Relaxed structures from a DFT study of the aqueous equilibrium [NbO(O2)(OH)(H2O)3] ⇌ [NbO(O2)(OH)2(H2O)2]⁻ + H⁺; ligand, in any protonation state: peroxide

They can include metastable forms and fragments. Learned potentials proposed many of the starting structures.

A dissolved species (7 H, 1 Nb and 7 O atoms, singlet), relaxed in B3LYP-D4 in a continuum of water:
15
pbc="F F F"
Nb -0.245 -0.229 -0.653
O -1.423 -0.994 -2.02
O -1.953 -1.214 -0.679
O -0.804 -0.448 1.606
O 0.828 0.279 -2.214
O -1.015 1.529 -0.369
O 1.518 0.878 0.394
O 0.878 -1.725 -0.141
H -0.117 -0.142 2.221
H -1.122 1.969 0.488
H 1.099 -1.989 0.764
H -1.611 0.029 1.862
H 0.523 0.036 -3.101
H 2.13 0.349 0.932
H 1.313 1.673 0.912

A dissolved species (5 H, 1 Nb and 6 O atoms, singlet), relaxed in B3LYP-D4 in a continuum of water:
12
pbc="F F F"
Nb 0.118 -0.146 -0.219
O 1.046 -1.747 -0.931
O -0.116 -1.393 -1.741
O -0.992 -0.12 1.39
O 1.718 -0.557 1.303
O 0.898 1.33 -0.713
O -1.825 0.504 -1.148
H -1.177 0.701 1.873
H 2.626 -0.616 0.96
H 1.751 0.069 2.047
H -1.797 0.707 -2.099
H -2.25 1.268 -0.722

A dissolved species (7 H, 1 Nb and 7 O atoms, singlet), relaxed in B3LYP-D4 in a continuum of water:
15
pbc="F F F"
Nb 0.756 0.309 -0.025
O 0.498 0.929 -1.914
O 0.149 1.97 -0.958
O 2.452 0.572 0.261
O 0.413 -1.081 1.376
O 1.071 -1.536 -1.24
O 0.084 1.634 1.634
O -1.656 -0.145 -0.296
H -0.57 2.325 1.434
H -0.488 -1.364 1.589
H 0.668 -1.573 -2.124
H 0.833 -2.363 -0.785
H -1.944 -1.072 -0.274
H -0.228 1.172 2.431
H -2.039 0.223 -1.109

A dissolved species (7 H, 1 Nb and 7 O atoms, singlet), relaxed in B3LYP-D4 in a continuum of water:
15
pbc="F F F"
Nb -0.155 -0.802 0.041
O -1.667 -0.493 1.321
O -2.131 -0.515 -0.058
O 0.028 -2.533 0.032
O 1.676 -0.289 -0.587
O 0.861 -0.531 2.008
O -0.564 -0.652 -2.144
O -0.282 1.663 -0.046
H 1.881 0.628 -0.818
H 0.391 -0.049 2.709
H 1.754 -0.15 1.952
H -1.348 -0.149 -2.424
H 0.181 -0.332 -2.68
H 0.455 2.169 0.331
H -1.081 2.034 0.362

A dissolved species (5 H, 1 Nb and 6 O atoms, singlet), relaxed in B3LYP-D4 in a continuum of water:
12
pbc="F F F"
Nb -0.299 0.047 -0.118
O -2.241 0.085 0.061
O -1.58 -0.332 1.295
O 0.693 1.648 0.295
O -0.65 0.626 -1.934
O 0.553 -1.579 -0.712
O 1.06 -0.582 1.667
H 0.464 2.457 -0.193
H -1.543 0.786 -2.278
H 0.261 -1.957 -1.558
H 1.63 0.129 2.006
H 1.652 -1.328 1.469

A dissolved species with 12 outer waters (31 H, 1 Nb and 19 O atoms, singlet), relaxed in B3LYP-D4 in a continuum of water:
51
pbc="F F F"
Nb -0.945 -0.258 -0.345
O -1.873 -0.702 -2.015
O -2.779 -0.704 -0.871
O -2.046 -0.291 1.678
O 0.586 0.051 -1.544
O -1.486 1.701 -0.29
O 0.687 0.506 1.035
O -0.389 -1.982 0.265
H -1.428 -0.213 2.449
H -0.829 2.358 -0.017
H -0.629 -2.556 1.051
H -2.676 0.478 1.743
H 0.517 0.003 -2.533
H 0.516 0.521 2.008
H 1.117 1.342 0.752
O -2.169 2.662 -2.75
H -1.961 2.307 -1.848
H -2.583 3.524 -2.593
O 3.181 -0.56 -1.091
H 3.589 0.219 -0.684
H 2.221 -0.321 -1.188
O 0.201 2.817 -4.107
H -0.651 2.804 -3.6
H 0.844 3.209 -3.497
O -3.597 1.884 1.382
H -2.887 2.024 0.703
H -3.474 2.593 2.032
O 3.469 -0.431 -3.876
H 3.476 -0.466 -2.89
H 4.059 0.304 -4.104
O -0.85 -3.563 2.344
H -0.152 -3.206 2.931
H -1.713 -3.252 2.701
O 1.424 -2.307 3.423
H 1.893 -2.316 2.55
H 2.067 -2.602 4.084
O 2.293 -2.47 0.828
H 2.793 -1.82 0.29
H 1.365 -2.33 0.532
O -0.084 -0.072 3.525
H 0.488 -0.875 3.637
H -0.068 0.416 4.361
O 1.592 2.509 -0.641
H 1.305 1.739 -1.18
H 2.545 2.584 -0.796
O -3.362 -2.501 2.815
H -3.631 -2.222 3.703
H -3.029 -1.684 2.383
O 0.741 0.101 -4.244
H 0.606 1.077 -4.284
H 1.717 -0.03 -4.217

A dissolved species with 12 outer waters (31 H, 1 Nb and 19 O atoms, singlet), relaxed in B3LYP-D4 in a continuum of water:
51
pbc="F F F"
Nb 0.164 -0.077 -0.995
O -0.125 -0.9 -2.758
O -1.225 -1.235 -1.863
O -1.361 -0.343 0.652
O 1.794 0.629 -1.916
O -0.765 1.669 -1.184
O 0.973 1.026 0.805
O 1.052 -1.483 -0.105
H -1.165 0.246 1.398
H -1.199 2.098 -0.431
H 1.195 -1.697 0.853
H -2.327 -0.221 0.424
H 1.885 1.603 -1.85
H 1.801 0.635 1.191
H 1.123 2.004 0.796
O -1.6 -3.676 -0.455
H -1.332 -2.889 -0.976
H -2.473 -3.423 -0.071
O 1.795 3.615 1.014
H 1.28 4.226 1.563
H 2.569 3.333 1.568
O 1.369 3.473 -1.745
H 1.619 3.643 -0.812
H 0.509 3.012 -1.66
O 0.085 -4.42 1.57
H -0.53 -4.128 0.847
H -0.468 -4.919 2.19
O 3.876 2.555 2.412
H 3.869 2.713 3.368
H 3.693 1.594 2.308
O 4.052 -0.418 -0.83
H 3.252 -0.022 -1.27
H 4.797 0.135 -1.108
O -3.924 -0.201 -0.026
H -3.934 -0.079 -1.017
H -4.504 0.48 0.346
O -3.599 -0.125 -2.688
H -3.316 0.772 -2.978
H -2.743 -0.58 -2.507
O 3.272 -0.068 1.744
H 3.639 -0.269 0.844
H 2.916 -0.907 2.09
O -4.064 -2.904 0.578
H -4.1 -2.996 1.542
H -4.091 -1.932 0.415
O 1.416 -2.241 2.456
H 0.838 -1.754 3.062
H 0.927 -3.082 2.25
O -2.361 2.285 -3.336
H -1.744 2.124 -2.581
H -2.806 3.119 -3.122

A dissolved species with 12 outer waters (31 H, 1 Nb and 19 O atoms, singlet), relaxed in B3LYP-D4 in a continuum of water:
51
pbc="F F F"
Nb -0.123 -0.14 1.342
O -1.673 -0.131 2.613
O -2.122 0.208 1.276
O -0.064 -1.847 0.914
O 1.802 0.291 0.933
O 0.795 -0.448 3.32
O -0.406 0.652 -0.643
O -0.043 2.154 1.991
H 2.076 1.228 0.865
H 0.397 -1.179 3.895
H 1.75 -0.612 3.257
H -1.281 0.977 -1.008
H 0.323 0.825 -1.312
H 0.672 2.663 1.541
H -0.894 2.618 1.815
O 2.153 3.089 0.711
H 2.805 3.675 1.122
H 2.095 3.356 -0.244
O 0.077 -0.396 -4.451
H -0.373 -0.948 -3.765
H -0.636 0.086 -4.897
O 1.857 3.606 -1.934
H 2.646 3.941 -2.385
H 1.749 2.675 -2.251
O 2.921 -0.873 -1.182
H 3.886 -0.882 -1.097
H 2.569 -0.471 -0.333
O 1.432 0.985 -2.505
H 2.097 0.329 -2.182
H 0.994 0.569 -3.289
O -0.948 -1.775 -2.296
H -0.807 -1.016 -1.698
H -0.219 -2.385 -2.034
O -2.655 2.865 1.477
H -2.619 1.888 1.325
H -2.801 3.247 0.599
O -1.22 -3.725 2.52
H -0.805 -4.585 2.352
H -0.809 -3.108 1.865
O 1.221 -3.113 -1.153
H 1.922 -2.437 -1.282
H 0.783 -2.8 -0.329
O -0.338 -2.357 4.7
H 0.28 -2.89 5.222
H -0.66 -2.954 3.974
O -2.776 1.286 -1.632
H -2.745 1.326 -2.6
H -3.168 0.404 -1.421
O -3.422 -1.244 -0.677
H -2.977 -0.919 0.139
H -2.719 -1.71 -1.167

A dissolved species with 12 outer waters (31 H, 1 Nb and 19 O atoms, singlet), relaxed in B3LYP-D4 in a continuum of water:
51
pbc="F F F"
Nb -0.921 -0.977 -0.159
O -2.321 -1.033 1.251
O -2.932 -1.023 -0.067
O -0.5 -2.674 -0.346
O 0.806 -0.147 -0.919
O 0.2 -0.775 1.689
O -1.498 -0.794 -2.276
O -1.427 1.387 -0.101
H 1.599 -0.352 -0.374
H -0.016 0.031 2.258
H 1.189 -0.797 1.557
H -2.036 0.021 -2.49
H -0.734 -0.834 -2.902
H -0.653 1.972 -0.265
H -1.887 1.741 0.7
O 3.789 -3.005 -0.205
H 3.066 -3.151 -0.869
H 4.593 -2.873 -0.73
O 0.993 2.475 -0.669
H 1.219 2.974 -1.467
H 1.044 1.503 -0.899
O 0.995 -1.031 -3.388
H 1.411 -0.438 -4.031
H 1.105 -0.602 -2.491
O -2.83 2.222 2.083
H -3.02 3.172 2.106
H -3.626 1.796 1.67
O -0.312 1.36 3.124
H 0.351 1.979 2.737
H -1.187 1.684 2.828
O 1.719 2.826 1.925
H 1.791 3.765 2.153
H 1.492 2.801 0.961
O 1.674 -3.399 -1.909
H 1.615 -2.686 -2.577
H 0.899 -3.221 -1.327
O 2.737 -0.776 0.962
H 3.25 -1.547 0.618
H 3.353 -0.084 1.301
O -4.747 0.89 0.678
H -5.046 1.436 -0.066
H -4.131 0.229 0.278
O 4.065 1.364 2.037
H 3.275 1.957 2.018
H 4.721 1.802 1.474
O -2.062 -4.765 0.555
H -1.585 -5.576 0.328
H -1.486 -4.038 0.224
O -2.92 1.447 -2.412
H -2.474 1.637 -1.553
H -2.602 2.129 -3.023

A dissolved species (2 H, 1 Nb and 5 O atoms, charge -1, singlet), relaxed in B3LYP-D4 in a continuum of water:
8
pbc="F F F"
Nb -0.169 0.41 0.069
O -1.3 -0.281 -1.42
O -1.806 -0.716 -0.089
O -0.616 2.065 0.437
O 0.389 -0.399 1.763
O 1.448 0.503 -1.032
H 0.362 -1.359 1.901
H 1.691 -0.223 -1.629

A dissolved species (4 H, 1 Nb and 6 O atoms, charge -1, singlet), relaxed in B3LYP-D4 in a continuum of water:
11
pbc="F F F"
Nb -0.327 0.787 0.124
O -1.632 0.085 -1.232
O -2.001 -0.311 0.155
O -0.844 2.417 0.504
O 0.372 0.147 1.869
O 1.108 1.176 -1.174
O 0.705 -1.509 -0.301
H 0.327 0.77 2.61
H 1.457 0.476 -1.747
H 0.405 -2.164 0.349
H 0.431 -1.873 -1.158

A dissolved species (6 H, 1 Nb and 7 O atoms, charge -1, singlet), relaxed in B3LYP-D4 in a continuum of water:
14
pbc="F F F"
Nb 0.095 0.524 -0.21
O 0.411 0.319 -2.169
O 0.494 1.72 -1.762
O -1.861 0.376 -0.551
O 1.971 -0.064 0.105
O -0.296 -0.031 1.708
O 0.148 2.315 0.668
O -0.126 -1.803 -0.471
H 0.678 -2.221 -0.82
H -0.024 2.22 1.618
H -0.84 -2.054 -1.081
H 2.222 -0.418 0.97
H -2.452 0.102 0.165
H -0.419 -0.984 1.832

A dissolved species (2 H, 1 Nb and 5 O atoms, charge -1, singlet), relaxed in B3LYP-D4 in a continuum of water:
8
pbc="F F F"
Nb 0.288 -0.137 -0.001
O -0.6 -1.902 -0.327
O 0.059 -1.367 -1.549
O 1.934 -0.307 0.571
O 0.052 1.517 -1.025
O -0.767 0.131 1.631
H -1.695 -0.145 1.679
H 0.729 2.211 -0.98

A dissolved species (6 H, 1 Nb and 7 O atoms, charge -1, singlet), relaxed in B3LYP-D4 in a continuum of water:
14
pbc="F F F"
Nb -0.254 -0.203 0.834
O 0.402 -2.046 1.266
O 1.304 -1.014 1.797
O -1.278 1.384 -0.516
O 0.886 1.495 0.901
O -1.387 0.115 2.141
O -1.468 -1.196 -0.481
O 1.212 -0.461 -1.172
H 0.725 -0.734 -1.965
H -1.619 0.995 -1.338
H -1.299 -2.147 -0.535
H -0.664 2.09 -0.777
H 1.671 0.356 -1.423
H 1.77 1.365 1.27

A dissolved species (6 H, 1 Nb and 7 O atoms, charge -1, singlet), relaxed in B3LYP-D4 in a continuum of water:
14
pbc="F F F"
Nb -0.615 0.728 -0.452
O 0.27 0.359 2.422
O 0.174 1.333 1.358
O -1.044 -0.536 -1.912
O -1.539 -0.561 0.851
O 1.157 -1.05 -0.065
O -1.828 1.962 -0.73
O 0.913 1.616 -1.358
H 1.808 1.252 -1.294
H -0.641 -1.417 -1.905
H 1.995 -0.949 -0.544
H -0.474 -0.249 2.148
H 1.395 -0.993 0.877
H -1.569 -1.496 0.604

A dissolved species (4 H, 1 Nb and 6 O atoms, charge -1, singlet), relaxed in B3LYP-D4 in a continuum of water:
11
pbc="F F F"
Nb -0.075 0.036 0.099
O -1.813 -0.779 0.483
O -0.82 -1.085 1.526
O 0.806 -1.137 -1.212
O -0.986 0.8 -1.544
O 0.043 1.94 0.572
O 1.629 -0.066 1.161
H 1.563 -1.631 -0.86
H -1.582 0.207 -2.025
H -0.513 2.525 0.032
H 1.749 -0.81 1.769

A dissolved species (4 H, 1 Nb and 6 O atoms, charge -1, singlet), relaxed in B3LYP-D4 in a continuum of water:
11
pbc="F F F"
Nb -0.103 -0.052 0.171
O -0.632 -1.694 1.123
O 0.58 -1.874 0.305
O 0.948 1.136 1.331
O 1.496 0.303 -1.051
O -1.692 0.774 1.052
O -1.149 0.046 -1.489
H 1.859 1.29 1.036
H 1.597 -0.289 -1.811
H -2.241 0.253 1.656
H -0.662 0.108 -2.324

A dissolved species (6 H, 1 Nb and 7 O atoms, charge -1, singlet), relaxed in B3LYP-D4 in a continuum of water:
14
pbc="F F F"
Nb 0.467 -0.016 -0.233
O -2.49 -0.685 0.117
O -1.252 -1.14 -0.466
O 2.249 0.688 0.201
O 0.357 1.136 -1.828
O 1.108 -1.548 -1.255
O -0.867 1.355 0.471
O 0.554 -0.657 1.664
H -2.26 0.256 0.323
H 2.703 0.449 1.023
H 0.028 2.046 -1.789
H 0.557 -2.217 -1.688
H -0.891 1.373 1.44
H -0.262 -1.04 2.02

A dissolved species (4 H, 1 Nb and 6 O atoms, charge -1, singlet), relaxed in B3LYP-D4 in a continuum of water:
11
pbc="F F F"
Nb 0 -0.079 0.036
O -0.643 -1.581 1.116
O 0.547 -1.937 0.328
O 1.138 1.139 1.08
O 1.583 -0.022 -1.221
O -1.55 0.92 0.863
O -1.094 0.107 -1.587
H 0.657 1.677 1.728
H 1.84 -0.851 -1.651
H -1.875 0.621 1.725
H -0.603 0.006 -2.417

A dissolved species (4 H, 1 Nb and 6 O atoms, charge -1, singlet), relaxed in B3LYP-D4 in a continuum of water:
11
pbc="F F F"
Nb -0.191 -0.013 -0.157
O -1.837 -0.661 -1.019
O -1.318 0.573 -1.661
O 1.233 -0.918 -1.135
O -0.147 -1.601 1.083
O 0.997 1.605 -0.341
O -0.947 0.913 1.387
H 0.089 -2.449 0.678
H -0.463 1.524 1.962
H 1.962 -1.423 -0.746
H 0.621 2.45 -0.051

A dissolved species (2 H, 1 Nb and 5 O atoms, charge -1, singlet), relaxed in B3LYP-D4 in a continuum of water:
8
pbc="F F F"
Nb -0.166 0.022 -0.191
O -2.136 0.333 -0.05
O -1.413 1.555 -0.498
O 0.2 -0.774 -1.702
O -0.182 -1.304 1.259
O 1.313 1.234 0.268
H 2.162 1.107 -0.185
H 0.222 -2.172 1.099

A dissolved species (6 H, 1 Nb and 7 O atoms, charge -1, singlet), relaxed in B3LYP-D4 in a continuum of water:
14
pbc="F F F"
Nb 0.095 0.542 -0.25
O 0.346 1.927 1.19
O 0.47 2.5 -0.147
O -0.09 -0.663 1.766
O -1.858 0.592 -0.066
O 1.948 -0.086 -0.068
O -0.29 -1.375 -0.934
O 0.194 1.042 -2.181
H 2.203 -0.913 0.363
H -0.708 -0.278 2.409
H 0.028 0.256 -2.724
H 0.498 -1.863 -1.211
H -0.438 -1.55 1.57
H -2.397 -0.132 0.283

A dissolved species (6 H, 1 Nb and 7 O atoms, charge -1, singlet), relaxed in B3LYP-D4 in a continuum of water:
14
pbc="F F F"
Nb 0.058 0.526 -0.284
O 0.07 2.116 0.934
O 0.246 2.507 -0.463
O -0.078 -0.391 1.889
O -1.905 0.414 -0.168
O 1.947 0.09 0.026
O -0.17 -1.494 -0.679
O 0.221 0.74 -2.264
H 2.262 -0.649 0.565
H -0.793 -0.018 2.43
H 0.156 -0.127 -2.693
H 0.648 -1.945 -0.93
H -0.293 -1.334 1.794
H -2.368 -0.436 -0.156

A dissolved species with 12 outer waters (30 H, 1 Nb and 19 O atoms, charge -1, singlet), relaxed in B3LYP-D4 in a continuum of water:
50
pbc="F F F"
Nb 0.821 0.515 1.026
O 1.595 -1.215 1.661
O 2.331 -0.084 2.218
O -0.301 1.821 -0.523
O 1.88 2.271 1.023
O -0.39 0.884 2.26
O -0.349 -0.756 -0.102
O 2.268 0.111 -0.844
H 2.128 -0.794 -1.218
H -0.396 1.347 -1.39
H -0.133 -1.704 -0.048
H 0.136 2.682 -0.737
H 2.251 0.753 -1.598
H 2.8 2.173 1.309
O -0.664 0.088 -2.582
H 0.146 -0.044 -3.097
H -0.52 -0.422 -1.736
O 2.31 2.007 -2.815
H 2.005 2.783 -2.291
H 1.611 1.859 -3.47
O -2.972 -0.861 0.182
H -3.293 0.042 -0.012
H -1.978 -0.777 0.081
O 4.653 0.03 0.713
H 4.08 0.082 -0.076
H 3.968 -0.036 1.416
O -2.261 -1.102 2.884
H -2.693 -1.089 2.001
H -1.599 -0.379 2.797
O -0.127 -3.629 -0.096
H -1.053 -3.595 -0.432
H -0.202 -3.54 0.885
O -2.771 -3.354 -0.982
H -2.98 -2.442 -0.671
H -2.836 -3.31 -1.948
O -0.232 -3.026 2.633
H -1.022 -2.447 2.744
H 0.493 -2.379 2.483
O 1.939 -2.503 -1.645
H 1.686 -2.634 -2.571
H 1.216 -2.922 -1.123
O 1.42 3.861 -0.973
H 1.735 3.401 -0.136
H 1.352 4.807 -0.779
O -3.118 1.96 -0.134
H -3.53 2.53 -0.8
H -2.153 2.001 -0.315
O -2.563 2.567 2.588
H -1.765 1.993 2.557
H -2.926 2.474 1.684

A dissolved species with 12 outer waters (30 H, 1 Nb and 19 O atoms, charge -1, singlet), relaxed in B3LYP-D4 in a continuum of water:
50
pbc="F F F"
Nb -0.15 -0.26 0.645
O 0.342 -2.152 1.111
O 1.278 -1.199 1.7
O -0.893 1.363 -0.715
O 1.08 1.374 1.007
O -1.339 0.109 1.92
O -1.392 -1.288 -0.62
O 1.338 -0.486 -1.176
H 0.909 -0.792 -2.008
H -1.757 1.232 -1.193
H -2.173 -0.792 -0.919
H -0.852 2.282 -0.365
H 1.862 0.325 -1.371
H 1.572 1.307 1.854
O 2.232 1.213 3.573
H 1.351 0.995 3.967
H 2.449 2.093 3.916
O 2.629 1.929 -1.082
H 3.565 1.844 -0.848
H 2.13 1.816 -0.224
O -2.181 -0.293 -4.386
H -1.741 0.378 -4.929
H -1.447 -0.84 -4.006
O 2.008 -3.751 -0.371
H 1.319 -3.233 0.112
H 2.806 -3.201 -0.236
O 1.103 -4.064 -2.927
H 1.492 -3.952 -2.02
H 1.863 -4.06 -3.529
O -2.402 2.668 2.371
H -1.751 3.196 1.868
H -2.08 1.75 2.243
O -0.289 0.495 4.43
H -0.776 1.236 4.822
H -0.712 0.355 3.548
O -0.286 -1.677 -3.011
H 0.151 -2.56 -3.074
H -0.755 -1.665 -2.129
O 3.767 -1.666 0.619
H 2.885 -1.432 0.999
H 3.901 -1.018 -0.089
O -4.007 -0.564 1.754
H -4.464 0.274 1.917
H -3.05 -0.334 1.815
O -0.286 3.604 0.737
H 0.359 2.861 0.935
H 0.235 4.334 0.372
O -3.104 0.653 -2.003
H -2.849 0.386 -2.925
H -3.894 1.207 -2.082

A dissolved species with 12 outer waters (26 H, 1 Nb and 17 O atoms, charge -1, singlet), relaxed in B3LYP-D4 in a continuum of water:
44
pbc="F F F"
Nb 0.255 1.01 -0.948
O -1.297 0.045 -1.792
O -0.009 -0.26 -2.45
O 1.399 0.163 0.125
O 1.04 2.561 -1.752
O -1.016 1.76 0.323
H -1.955 1.456 0.416
H 1.79 3.061 -1.31
O 2.627 2.179 1.73
H 1.794 2.379 2.21
H 2.367 1.412 1.176
O 0.635 -0.52 2.708
H 0.312 0.355 2.998
H 0.955 -0.338 1.795
O -2.61 -1.662 -0.148
H -2.83 -2.457 -0.687
H -2.027 -1.133 -0.748
O -1.011 -2.595 1.901
H -0.512 -1.821 2.251
H -1.599 -2.228 1.198
O 0.026 2.268 2.778
H -0.422 2.164 1.899
H -0.478 2.94 3.261
O 2.979 3.818 -0.419
H 2.724 4.73 -0.209
H 2.877 3.315 0.432
O -0.061 -3.073 -2.259
H 0.297 -3.305 -1.365
H 0.003 -2.094 -2.316
O 0.883 -3.752 0.232
H 1.678 -3.176 0.31
H 0.224 -3.364 0.859
O 3.039 -1.995 0.269
H 2.488 -1.175 0.217
H 3.492 -1.935 1.123
O -2.69 -3.779 -1.936
H -1.733 -3.568 -2.098
H -2.689 -4.671 -1.556
O -3.57 0.804 0.631
H -3.418 -0.146 0.422
H -3.831 0.82 1.565
O -0.142 3.755 -3.952
H 0.283 3.365 -3.153
H -0.266 4.69 -3.732

A dissolved species with 12 outer waters (26 H, 1 Nb and 17 O atoms, charge -1, singlet), relaxed in B3LYP-D4 in a continuum of water:
44
pbc="F F F"
Nb 0.62 0.559 -1.24
O -0.634 -0.769 -2.104
O 0.606 -0.546 -2.878
O 1.927 -0.069 -0.199
O 1.054 2.287 -1.97
O -0.75 1.002 0.052
H -1.722 0.819 0.005
H 1.531 2.916 -1.352
O -2.874 0.728 -2.771
H -3.237 0.672 -1.862
H -2.071 0.163 -2.706
O 1.279 -0.249 2.493
H 1.518 -0.169 1.54
H 0.872 0.602 2.712
O 0.012 3.193 1.531
H -0.298 2.382 1.058
H 0.236 2.893 2.425
O -0.522 -2.359 2.63
H 0.042 -1.552 2.577
H -1.324 -2.168 2.096
O -2.765 -2.117 0.892
H -3.487 -2.718 1.133
H -2.272 -2.571 0.152
O 2.218 3.787 -0.061
H 1.471 3.65 0.57
H 2.891 3.123 0.219
O -1.242 -3.221 -1.036
H -0.491 -3.527 -0.468
H -0.923 -2.391 -1.462
O 0.723 -3.981 0.74
H 1.548 -3.507 0.481
H 0.339 -3.442 1.472
O -3.392 0.354 -0.027
H -3.279 -0.565 0.331
H -3.968 0.818 0.599
O 3.923 1.674 0.587
H 4.04 1.561 1.542
H 3.246 1.003 0.333
O 2.976 -2.58 -0.081
H 2.635 -1.653 -0.124
H 3.673 -2.559 0.591
O -1.51 3.2 -2.932
H -0.612 2.972 -2.618
H -2.008 2.354 -2.869
